Relaxed structures: P42/nmc ZrO2(001) on Pm-3m Mg3NF3(100)

5 cells of ZrO2(001) on 4 of Mg3NF3(100), with [2-10] along [010]; the film is strained by +4.0% and +4.0% in the plane and −1.3% along its normal. The learned potential PET-MAD placed the film on the substrate, for up to three pairs of terminations. DFT then relaxed up to 6 Å on each side of the interface, with the rest of the substrate held and the rest of the film rigid, and the same atoms of each slab alone.

The interface (60 F, 60 Mg, 20 N, 70 O and 35 Zr atoms), relaxed in r2SCAN+rVV10:
245
Lattice="8.3625 0 0 0 8.3625 0 0 0 51.84" pbc="T T F"
F 4.177 4.178 6.538
F 8.358 4.178 6.538
F 4.177 8.36 6.538
F 8.358 8.36 6.538
Mg 4.176 2.087 6.748
Mg 8.357 2.087 6.748
Mg 2.086 4.178 6.749
Mg 6.267 4.178 6.749
Mg 4.176 6.269 6.748
Mg 8.357 6.269 6.748
Mg 2.086 8.359 6.749
Mg 6.267 8.359 6.749
N 2.085 2.088 6.787
N 6.266 2.088 6.787
N 2.085 6.269 6.787
N 6.266 6.269 6.787
Mg 2.087 2.088 8.879
F 4.178 2.087 8.886
Mg 6.268 2.088 8.879
F 8.359 2.087 8.886
F 2.086 4.179 8.886
F 6.267 4.179 8.886
Mg 2.087 6.269 8.879
F 4.178 6.269 8.886
Mg 6.268 6.269 8.879
F 8.359 6.269 8.886
F 2.086 8.36 8.886
F 6.267 8.36 8.886
F 0 0 10.992
F 4.181 0 10.992
N 2.09 2.09 10.988
Mg 4.18 2.089 10.981
N 6.271 2.09 10.988
Mg 8.361 2.089 10.981
F 0 4.181 10.992
Mg 2.091 4.18 10.98
F 4.181 4.181 10.992
Mg 6.272 4.18 10.98
N 2.09 6.271 10.988
Mg 4.18 6.27 10.981
N 6.271 6.271 10.988
Mg 8.361 6.27 10.981
Mg 2.091 8.361 10.98
Mg 6.272 8.361 10.98
F 2.091 0 13.083
F 6.272 0 13.083
F 0 2.091 13.083
Mg 2.091 2.091 13.083
F 4.181 2.091 13.083
Mg 6.272 2.091 13.083
F 2.091 4.181 13.083
F 6.272 4.181 13.083
F 0 6.272 13.083
Mg 2.091 6.272 13.083
F 4.181 6.272 13.083
Mg 6.272 6.272 13.083
F 0 0 15.173
Mg 2.091 0 15.173
F 4.181 0 15.173
Mg 6.272 0 15.173
Mg 0 2.091 15.173
N 2.091 2.091 15.173
Mg 4.181 2.091 15.173
N 6.272 2.091 15.173
F 0 4.181 15.173
Mg 2.091 4.181 15.173
F 4.181 4.181 15.173
Mg 6.272 4.181 15.173
Mg 0 6.272 15.173
N 2.091 6.272 15.173
Mg 4.181 6.272 15.173
N 6.272 6.272 15.173
F 2.091 0 17.264
F 6.272 0 17.264
F 0 2.091 17.264
Mg 2.091 2.091 17.264
F 4.181 2.091 17.264
Mg 6.272 2.091 17.264
F 2.091 4.181 17.264
F 6.272 4.181 17.264
F 0 6.272 17.264
Mg 2.091 6.272 17.264
F 4.181 6.272 17.264
Mg 6.272 6.272 17.264
F 0 0 19.355
Mg 2.091 0 19.355
F 4.181 0 19.355
Mg 6.272 0 19.355
Mg 0 2.091 19.355
N 2.091 2.091 19.355
Mg 4.181 2.091 19.355
N 6.272 2.091 19.355
F 0 4.181 19.355
Mg 2.091 4.181 19.355
F 4.181 4.181 19.355
Mg 6.272 4.181 19.355
Mg 0 6.272 19.355
N 2.091 6.272 19.355
Mg 4.181 6.272 19.355
N 6.272 6.272 19.355
F 0.016 2.084 21.445
F 4.19 2.089 21.446
F 4.161 6.283 21.427
Mg 6.276 6.279 21.446
Mg 2.122 2.089 21.467
Mg 6.266 2.08 21.459
F 2.089 4.207 21.473
F 6.267 4.197 21.451
Mg 2.064 6.282 21.459
F 8.36 6.28 21.48
F 2.101 8.345 21.47
F 6.271 8.345 21.455
Mg 4.16 6.276 23.418
Mg 0.022 2.087 23.525
N 6.287 2.084 23.538
F 4.166 4.215 23.528
F 8.359 4.21 23.474
Mg 8.351 6.27 23.549
F 0.019 8.33 23.548
Mg 2.117 0.014 23.623
Mg 6.273 0.012 23.606
N 2.123 2.087 23.559
Mg 4.206 2.109 23.62
Mg 2.08 4.186 23.602
Mg 6.262 4.166 23.559
N 2.106 6.291 23.635
N 6.218 6.273 23.56
F 4.186 8.349 23.587
F 0.064 2.093 25.495
F 6.24 4.187 25.583
Mg 6.34 6.24 25.62
F 8.274 6.175 25.613
F 6.347 8.312 25.646
Mg 6.407 2.121 25.652
Mg 2.115 2.186 25.664
F 4.229 2.268 25.65
F 1.909 4.194 25.655
Mg 1.87 6.234 25.778
F 2.264 8.346 25.857
F 3.556 5.804 26.797
O 4.328 0.415 27.646
O 1.819 1.985 27.639
O 6.122 5.983 27.605
O 7.001 2.177 27.67
O 1.115 7.056 27.733
Zr 2.478 0.114 28.269
Zr 4.554 5.237 28.528
Zr 7.803 6.532 28.616
Zr 5.551 1.382 28.79
Zr 0.303 2.644 28.766
O 8.23 4.633 29.236
O 4.883 3.353 29.318
O 3.341 6.594 29.417
O 6.725 8.163 29.398
O 1.118 0.969 29.806
O 3.814 0.69 30.195
O 1.922 3.54 30.183
O 5.544 5.646 30.331
O 7.093 2.203 30.364
O 0.297 6.889 30.466
Zr 1.069 5.128 31.143
Zr 7.816 0.259 31.204
Zr 5.969 3.738 31.223
Zr 4.308 7.109 31.226
Zr 2.593 1.954 31.257
O 4.239 2.986 32.092
O 7.687 4.628 32.087
O 2.624 6.25 32.072
O 5.974 8.065 32.105
O 0.887 1.409 32.285
O 3.336 0.59 32.848
O 6.58 2.507 32.938
O 1.69 3.993 32.885
O 5.002 5.729 32.881
O 8.329 7.453 32.942
Zr 1.527 0.11 33.853
Zr 4.872 1.782 33.853
Zr 8.217 3.454 33.853
Zr 3.199 5.127 33.853
Zr 6.544 6.799 33.853
O 5.713 0.11 34.845
O 0.695 1.783 34.845
O 4.04 3.455 34.845
O 7.385 5.128 34.845
O 2.368 6.8 34.845
O 3.204 0.946 35.426
O 6.549 2.618 35.426
O 1.532 4.291 35.426
O 4.877 5.963 35.426
O 8.222 7.636 35.426
Zr 7.38 0.945 36.419
Zr 2.363 2.618 36.419
Zr 5.708 4.29 36.419
Zr 0.69 5.963 36.419
Zr 4.035 7.635 36.419
O 5.71 0.106 37.412
O 0.692 1.779 37.412
O 4.037 3.451 37.412
O 7.382 5.124 37.412
O 2.365 6.796 37.412
O 3.2 0.943 37.991
O 6.545 2.616 37.991
O 1.528 4.288 37.991
O 4.873 5.961 37.991
O 8.218 7.633 37.991
Zr 1.527 0.11 38.985
Zr 4.872 1.782 38.985
Zr 8.217 3.454 38.985
Zr 3.199 5.127 38.985
Zr 6.544 6.799 38.985
O 0.391 1.631 39.898
O 3.736 3.303 39.898
O 7.081 4.976 39.898
O 2.063 6.648 39.898
O 5.408 8.32 39.898
O 2.548 0.605 40.83
O 5.893 2.277 40.83
O 0.875 3.95 40.83
O 4.22 5.622 40.83
O 7.565 7.295 40.83
Zr 6.479 0.513 41.703
Zr 1.461 2.185 41.703
Zr 4.806 3.858 41.703
Zr 8.151 5.53 41.703
Zr 3.134 7.203 41.703
O 8.309 1.108 42.523
O 3.292 2.781 42.523
O 6.637 4.453 42.523
O 1.619 6.126 42.523
O 4.964 7.798 42.523
O 6.039 1.449 43.643
O 1.021 3.122 43.643
O 4.366 4.794 43.643
O 7.711 6.466 43.643
O 2.694 8.139 43.643
Zr 4.499 0.345 44.43
Zr 7.844 2.017 44.43
Zr 2.826 3.69 44.43
Zr 6.171 5.362 44.43
Zr 1.154 7.035 44.43
O 0.281 0.42 45.257
O 3.626 2.093 45.257
O 6.971 3.765 45.257
O 1.954 5.438 45.257
O 5.299 7.11 45.257

The strained slab of P42/nmc ZrO2(001) alone (70 O and 35 Zr atoms), relaxed in r2SCAN+rVV10:
105
Lattice="8.3625 0 0 0 8.3625 0 0 0 30.72" pbc="T T F"
O 4.548 0.55 6.534
O 7.893 2.223 6.534
O 2.876 3.895 6.534
O 6.221 5.568 6.534
O 1.203 7.241 6.534
Zr 6.292 1.424 7.354
Zr 1.275 3.096 7.354
Zr 4.62 4.769 7.354
Zr 7.964 6.441 7.354
Zr 2.947 8.114 7.354
O 1.853 1.296 8.147
O 5.198 2.969 8.147
O 0.181 4.641 8.146
O 3.526 6.314 8.147
O 6.87 7.986 8.147
O 3.861 0.222 9.257
O 7.206 1.894 9.257
O 2.188 3.567 9.256
O 5.534 5.239 9.256
O 0.516 6.912 9.256
Zr 7.809 0.07 10.085
Zr 2.792 1.742 10.085
Zr 6.137 3.415 10.085
Zr 1.12 5.087 10.085
Zr 4.465 6.759 10.085
O 1.024 1.156 10.955
O 4.37 2.828 10.955
O 7.715 4.5 10.955
O 2.697 6.173 10.955
O 6.042 7.846 10.955
O 3.349 0.659 11.874
O 6.694 2.332 11.874
O 1.677 4.004 11.874
O 5.022 5.676 11.874
O 0.005 7.349 11.874
Zr 1.523 0.127 12.794
Zr 4.868 1.799 12.794
Zr 8.213 3.472 12.794
Zr 3.196 5.144 12.794
Zr 6.541 6.817 12.794
O 5.709 0.128 13.787
O 0.691 1.8 13.787
O 4.036 3.473 13.787
O 7.381 5.145 13.787
O 2.364 6.817 13.787
O 3.201 0.963 14.367
O 6.546 2.636 14.367
O 1.528 4.308 14.367
O 4.873 5.981 14.367
O 8.218 7.653 14.367
Zr 7.377 0.962 15.361
Zr 2.359 2.635 15.361
Zr 5.704 4.307 15.361
Zr 0.687 5.98 15.361
Zr 4.032 7.652 15.361
O 5.706 0.123 16.354
O 0.689 1.796 16.354
O 4.034 3.469 16.354
O 7.379 5.141 16.354
O 2.361 6.814 16.354
O 3.197 0.961 16.933
O 6.542 2.633 16.933
O 1.524 4.306 16.933
O 4.869 5.978 16.933
O 8.214 7.65 16.933
Zr 1.523 0.127 17.927
Zr 4.868 1.799 17.927
Zr 8.213 3.472 17.927
Zr 3.196 5.144 17.927
Zr 6.541 6.817 17.927
O 0.387 1.648 18.84
O 3.732 3.32 18.84
O 7.077 4.993 18.84
O 2.06 6.665 18.84
O 5.405 8.338 18.84
O 2.544 0.622 19.772
O 5.889 2.295 19.772
O 0.872 3.967 19.772
O 4.217 5.639 19.772
O 7.562 7.312 19.772
Zr 6.475 0.53 20.644
Zr 1.458 2.203 20.644
Zr 4.803 3.875 20.644
Zr 8.148 5.548 20.644
Zr 3.13 7.22 20.644
O 8.305 1.126 21.465
O 3.288 2.798 21.465
O 6.633 4.471 21.465
O 1.615 6.143 21.465
O 4.96 7.816 21.465
O 6.035 1.466 22.584
O 1.018 3.139 22.584
O 4.362 4.811 22.584
O 7.707 6.484 22.584
O 2.69 8.156 22.584
Zr 4.495 0.362 23.371
Zr 7.84 2.034 23.371
Zr 2.823 3.707 23.371
Zr 6.168 5.38 23.371
Zr 1.15 7.052 23.371
O 0.278 0.438 24.199
O 3.623 2.11 24.199
O 6.968 3.783 24.199
O 1.95 5.455 24.199
O 5.295 7.128 24.199

The interface (60 F, 60 Mg, 20 N, 70 O and 35 Zr atoms), relaxed in r2SCAN+rVV10:
245
Lattice="8.3625 0 0 0 8.3625 0 0 0 51.84" pbc="T T F"
F 4.176 2.088 6.635
F 8.357 2.088 6.635
F 2.084 4.179 6.634
F 6.266 4.179 6.634
F 4.176 6.27 6.635
F 8.357 6.27 6.635
F 2.084 8.361 6.634
F 6.266 8.361 6.634
Mg 2.087 2.087 6.703
Mg 6.268 2.087 6.703
Mg 2.087 6.268 6.703
Mg 6.268 6.268 6.703
Mg 4.178 2.087 8.731
Mg 8.359 2.087 8.731
Mg 2.085 4.179 8.729
Mg 6.267 4.179 8.729
Mg 4.178 6.269 8.731
Mg 8.359 6.269 8.731
Mg 2.085 8.36 8.729
Mg 6.267 8.36 8.729
N 2.087 2.088 8.757
N 6.268 2.088 8.757
F 4.178 4.179 8.768
F 8.359 4.179 8.768
N 2.087 6.269 8.757
N 6.268 6.269 8.757
F 4.178 8.361 8.768
F 8.359 8.361 8.768
Mg 2.089 2.089 10.848
F 4.179 2.089 10.848
Mg 6.271 2.089 10.848
F 8.36 2.089 10.848
F 2.087 4.18 10.849
F 6.268 4.18 10.849
Mg 2.089 6.271 10.848
F 4.179 6.271 10.848
Mg 6.271 6.271 10.848
F 8.36 6.271 10.848
F 2.087 8.361 10.849
F 6.268 8.361 10.849
F 0 0 12.944
Mg 2.091 0 12.944
F 4.181 0 12.944
Mg 6.272 0 12.944
Mg 0 2.091 12.944
N 2.091 2.091 12.944
Mg 4.181 2.091 12.944
N 6.272 2.091 12.944
F 0 4.181 12.944
Mg 2.091 4.181 12.944
F 4.181 4.181 12.944
Mg 6.272 4.181 12.944
Mg 0 6.272 12.944
N 2.091 6.272 12.944
Mg 4.181 6.272 12.944
N 6.272 6.272 12.944
F 2.091 0 15.034
F 6.272 0 15.034
F 0 2.091 15.034
Mg 2.091 2.091 15.034
F 4.181 2.091 15.034
Mg 6.272 2.091 15.034
F 2.091 4.181 15.034
F 6.272 4.181 15.034
F 0 6.272 15.034
Mg 2.091 6.272 15.034
F 4.181 6.272 15.034
Mg 6.272 6.272 15.034
F 0 0 17.125
Mg 2.091 0 17.125
F 4.181 0 17.125
Mg 6.272 0 17.125
Mg 0 2.091 17.125
N 2.091 2.091 17.125
Mg 4.181 2.091 17.125
N 6.272 2.091 17.125
F 0 4.181 17.125
Mg 2.091 4.181 17.125
F 4.181 4.181 17.125
Mg 6.272 4.181 17.125
Mg 0 6.272 17.125
N 2.091 6.272 17.125
Mg 4.181 6.272 17.125
N 6.272 6.272 17.125
F 2.091 0 19.216
F 6.272 0 19.216
F 0 2.091 19.216
Mg 2.091 2.091 19.216
F 4.181 2.091 19.216
Mg 6.272 2.091 19.216
F 2.091 4.181 19.216
F 6.272 4.181 19.216
F 0 6.272 19.216
Mg 2.091 6.272 19.216
F 4.181 6.272 19.216
Mg 6.272 6.272 19.216
Mg 2.096 0.002 21.346
F 4.164 0 21.333
Mg 6.267 0.003 21.321
N 2.087 2.105 21.322
N 6.257 2.094 21.306
Mg 8.358 2.089 21.294
F 0.015 4.188 21.28
Mg 2.092 4.177 21.257
F 4.167 4.185 21.329
Mg 6.271 4.183 21.302
Mg 0.009 6.27 21.334
N 2.108 6.255 21.333
Mg 4.19 6.273 21.317
N 6.274 6.274 21.307
F 0.019 8.354 21.317
Mg 4.171 2.094 21.376
F 0.046 2.124 23.316
F 6.291 4.206 23.324
F 6.247 8.349 23.332
Mg 6.382 2.141 23.392
Mg 1.976 2.154 23.426
F 0.156 6.21 23.434
Mg 2.153 6.196 23.427
Mg 6.254 6.243 23.398
F 4.121 6.237 23.494
F 2.14 8.357 23.487
F 3.943 2.161 23.557
F 2.083 4.176 23.743
F 0.115 8.295 25.094
N 6.236 2.123 25.348
Mg 6.27 0.009 25.44
F 4.113 0.082 25.413
N 6.333 6.279 25.408
Mg 8.333 6.347 25.488
Mg 2.086 8.353 25.51
Mg 4.27 2.115 25.626
Mg 6.383 4.18 25.599
F 0.059 4.33 25.597
Mg 4.359 6.353 25.71
F 4.059 4.211 25.831
Mg 1.989 4.174 25.899
Mg 8.053 1.768 26.031
N 2.167 6.368 26.041
N 1.781 1.954 26.111
O 7.272 0.338 27.297
O 3.974 2.116 27.602
O 6.638 3.927 27.647
O 4.572 6.97 27.706
O 1.663 4.359 27.87
Zr 2.04 1.803 28.171
Zr 2.748 6.319 28.162
Zr 6.236 7.908 28.679
O 2.071 8.174 28.725
Zr 5.112 3.2 28.77
Zr 8.183 4.483 28.785
O 0.441 2.629 29.366
O 7.167 6.205 29.387
O 4.056 4.802 29.479
O 5.692 1.409 29.618
O 3.193 2.344 30.11
O 1.431 5.623 30.076
O 7.899 0.262 30.21
O 6.612 3.858 30.29
O 4.887 7.391 30.384
Zr 7.516 2.046 31.032
Zr 2.507 3.998 31.087
Zr 5.753 5.62 31.086
Zr 0.715 7.265 31.078
Zr 4.18 0.723 31.168
O 2.312 8.33 31.858
O 0.686 3.306 31.956
O 7.315 6.668 32.034
O 5.684 1.772 32.124
O 3.925 5.096 32.068
O 8.072 1.082 32.837
O 3.037 2.797 32.81
O 1.319 6.17 32.847
O 6.278 4.571 32.871
O 4.625 7.948 32.91
Zr 6.193 0.619 33.797
Zr 1.176 2.292 33.797
Zr 4.521 3.964 33.797
Zr 7.865 5.637 33.797
Zr 2.848 7.309 33.797
O 2.016 0.62 34.789
O 5.361 2.293 34.789
O 0.344 3.965 34.789
O 3.689 5.638 34.789
O 7.034 7.31 34.789
O 7.87 1.456 35.37
O 2.853 3.128 35.37
O 6.198 4.801 35.37
O 1.181 6.473 35.37
O 4.526 8.146 35.37
Zr 3.684 1.455 36.363
Zr 7.029 3.127 36.363
Zr 2.011 4.8 36.363
Zr 5.356 6.473 36.363
Zr 0.339 8.145 36.363
O 2.014 0.616 37.356
O 5.359 2.289 37.356
O 0.341 3.961 37.356
O 3.686 5.634 37.356
O 7.031 7.306 37.356
O 7.867 1.453 37.935
O 2.849 3.126 37.935
O 6.194 4.798 37.935
O 1.177 6.471 37.935
O 4.521 8.143 37.935
Zr 6.193 0.619 38.929
Zr 1.176 2.292 38.929
Zr 4.521 3.964 38.929
Zr 7.865 5.637 38.929
Zr 2.848 7.309 38.929
O 1.712 0.468 39.842
O 5.057 2.14 39.842
O 0.04 3.813 39.842
O 3.385 5.486 39.842
O 6.73 7.158 39.842
O 7.214 1.115 40.774
O 2.197 2.787 40.774
O 5.541 4.46 40.774
O 0.524 6.132 40.774
O 3.869 7.805 40.774
Zr 2.782 1.023 41.646
Zr 6.127 2.695 41.646
Zr 1.11 4.368 41.646
Zr 4.455 6.04 41.646
Zr 7.8 7.713 41.646
O 4.613 1.618 42.467
O 7.958 3.291 42.467
O 2.94 4.963 42.467
O 6.285 6.636 42.467
O 1.268 8.308 42.467
O 7.36 0.286 43.586
O 2.342 1.959 43.586
O 5.687 3.631 43.586
O 0.67 5.304 43.586
O 4.015 6.976 43.586
Zr 0.802 0.855 44.373
Zr 4.147 2.527 44.373
Zr 7.492 4.2 44.373
Zr 2.475 5.872 44.373
Zr 5.82 7.545 44.373
O 4.948 0.93 45.201
O 8.293 2.603 45.201
O 3.275 4.275 45.201
O 6.62 5.948 45.201
O 1.603 7.62 45.201
